Mg2MoP2F (P-6m2)

Mg2MoP2F was derived from Mg2MoN2Cl (P-6m2; itself a randomly generated crystal) by replacing Cl by F, then replacing N by P.

PBEsol: plane-wave DFT (VASP), gave the structure
PET-MAD-S 1.6: machine-learned potential, relaxed for itself

Computing times, on virtual CPUs of a shared server
Method | k-points | One run
PBEsol (VASP) | 13×13×4 | 4.5 min on 1 CPU
r2SCAN (VASP) | 13×13×4 | 5.5 min on 4 CPUs
PET-MAD-S 1.6 | n/a | under 1 s on 1 CPU
One run is the wall time to compute the 6-atom cell from scratch, at fixed geometry with those k-points, plus any analysis of its bands, orbitals and charges, which differs between methods.

A machine-learned potential finds that this structure, once disturbed, distorts and gains at least 6 meV per atom. The density of states is a broadened average over interpolated bands, and can be 20% or more from the value at the Fermi level itself. The formation energy's elemental references include orthorhombic P.

Property | Method and value
Formation energy (eV/atom) | PBEsol gives −1.036, PET-MAD-S 1.6 gives −1.156
Volume per atom (Å³) | PBEsol gives 16.81, PET-MAD-S 1.6 gives 17.14
Bulk modulus (GPa) | PET-MAD-S 1.6 gives 88
Density of states at E_F (states/eV per atom) | PBEsol gives 0.27

It has no band gap in PBEsol.

At 0 K, PET-MAD-S 1.6 finds a vibration that is very soft or unstable.

{"space_group": "P-6m2 (No. 187)", "abc_angstrom": [3.385, 3.385, 10.164], "angles": [90, 90, 120], "sites": [["P", "2g", 0, 0, 0.3529], ["Mg", "2i", 0.6667, 0.3333, 0.1853], ["F", "1e", 0.6667, 0.3333, 0], ["Mo", "1d", 0.3333, 0.6667, 0.5]]}